Relaxed crystal structures

GdCuO3 (R-3c), relaxed in HSE06:
{"group": "R-3c", "cell": {"a": 5.431, "c": 12.722}, "sites": [["Gd", "6a", 0, 0, 0.25], ["Cu", "6b", 0, 0, 0], ["O", "18e", 0.4181, 0, 0.25]]}

Gd14Cu13AuO42 (R-3), relaxed in r2SCAN:
{"group": "R-3", "cell": {"a": 14.486, "c": 12.725}, "sites": [["Gd", "6c", 0, 0, 0.2395], ["Gd", "18f", 0.044, 0.2421, 0.4163], ["Gd", "18f", 0.0479, 0.2387, 0.9172], ["Cu", "3a", 0, 0, 0], ["Cu", "18f", 0.0479, 0.2366, 0.1682], ["Cu", "18f", 0.0485, 0.2401, 0.6676], ["Au", "3b", 0, 0, 0.5], ["O", "18f", 0.0101, 0.6411, 0.0806], ["O", "18f", 0.0167, 0.8867, 0.4209], ["O", "18f", 0.0182, 0.5322, 0.2529], ["O", "18f", 0.0368, 0.5959, 0.5797], ["O", "18f", 0.0568, 0.8799, 0.745], ["O", "18f", 0.0581, 0.1283, 0.0849], ["O", "18f", 0.0795, 0.8313, 0.2467]]}

Gd16AgCu15O48 (C2/m), relaxed in HSE06:
{"group": "I2/m", "cell": {"a": 10.829, "b": 10.63, "c": 15.331, "beta": 90.21}, "sites": [["Ag", "2a", 0, 0, 0], ["Cu", "2b", 0, 0.5, 0], ["Cu", "2d", 0.5, 0, 0], ["Cu", "2c", 0.5, 0.5, 0], ["Cu", "8j", 0.2514, 0.2508, -0.0012], ["Cu", "4i", 0.003, 0, 0.2519], ["Cu", "4i", 0.5014, 0, 0.2495], ["Cu", "4f", 0.25, 0.25, 0.75], ["Cu", "4e", 0.25, 0.25, 0.25], ["Gd", "8j", 0.9911, 0.2547, 0.1279], ["Gd", "8j", 0.4913, 0.2525, 0.1244], ["Gd", "4i", 0.2636, 0, 0.1263], ["Gd", "4i", 0.7562, 0, 0.1301], ["Gd", "4i", 0.2571, 0.5, 0.1228], ["Gd", "4i", 0.7555, 0.5, 0.1239], ["O", "4i", 0.0544, 0, 0.1311], ["O", "4i", 0.0463, 0.5, 0.1254], ["O", "4i", 0.5469, 0, 0.125], ["O", "4i", 0.5465, 0.5, 0.1243], ["O", "8j", 0.2014, 0.2483, 0.1244], ["O", "8j", 0.7008, 0.2537, 0.1257], ["O", "8j", 0.1317, 0.1293, 0.9651], ["O", "8j", 0.1254, 0.6242, 0.9721], ["O", "8j", 0.624, 0.1256, 0.9719], ["O", "8j", 0.625, 0.6242, 0.9727], ["O", "8j", 0.1278, 0.1244, 0.2804], ["O", "8j", 0.1222, 0.6269, 0.2768], ["O", "8j", 0.628, 0.1228, 0.2767], ["O", "8j", 0.6224, 0.6264, 0.2762]]}

Gd16Cu15BO48 (C2/m), relaxed in r2SCAN:
{"group": "I2/m", "cell": {"a": 10.845, "b": 10.606, "c": 15.123, "beta": 90.85}, "sites": [["B", "2a", 0, 0, 0], ["Cu", "2b", 0, 0.5, 0], ["Cu", "2d", 0.5, 0, 0], ["Cu", "2c", 0.5, 0.5, 0], ["Cu", "8j", 0.2523, 0.2534, -0.0001], ["Cu", "4i", -0.0075, 0, 0.2523], ["Cu", "4i", 0.4962, 0, 0.2496], ["Cu", "4f", 0.25, 0.25, 0.75], ["Cu", "4e", 0.25, 0.25, 0.25], ["Gd", "8j", 0.9918, 0.2486, 0.1226], ["Gd", "8j", 0.4918, 0.2465, 0.1278], ["Gd", "4i", 0.25, 0, 0.118], ["Gd", "4i", 0.7565, 0, 0.1201], ["Gd", "4i", 0.2577, 0.5, 0.1295], ["Gd", "4i", 0.7607, 0.5, 0.1259], ["O", "4i", 0.0338, 0, 0.0895], ["O", "4i", 0.0478, 0.5, 0.1256], ["O", "4i", 0.5454, 0, 0.1253], ["O", "4i", 0.5493, 0.5, 0.1229], ["O", "8j", 0.2039, 0.2526, 0.1248], ["O", "8j", 0.7003, 0.2586, 0.1256], ["O", "8j", 0.1321, 0.1294, 0.9725], ["O", "8j", 0.1251, 0.6235, 0.9735], ["O", "8j", 0.6252, 0.1245, 0.9744], ["O", "8j", 0.6245, 0.6237, 0.9687], ["O", "8j", 0.1182, 0.125, 0.2689], ["O", "8j", 0.1315, 0.6221, 0.2788], ["O", "8j", 0.6199, 0.1278, 0.2756], ["O", "8j", 0.6274, 0.6232, 0.2797]]}

GdCuO3 (R-3c), relaxed in r2SCAN:
{"group": "R-3c", "cell": {"a": 5.44, "c": 12.683}, "sites": [["Gd", "6a", 0, 0, 0.25], ["Cu", "6b", 0, 0, 0], ["O", "18e", 0.4195, 0, 0.25]]}
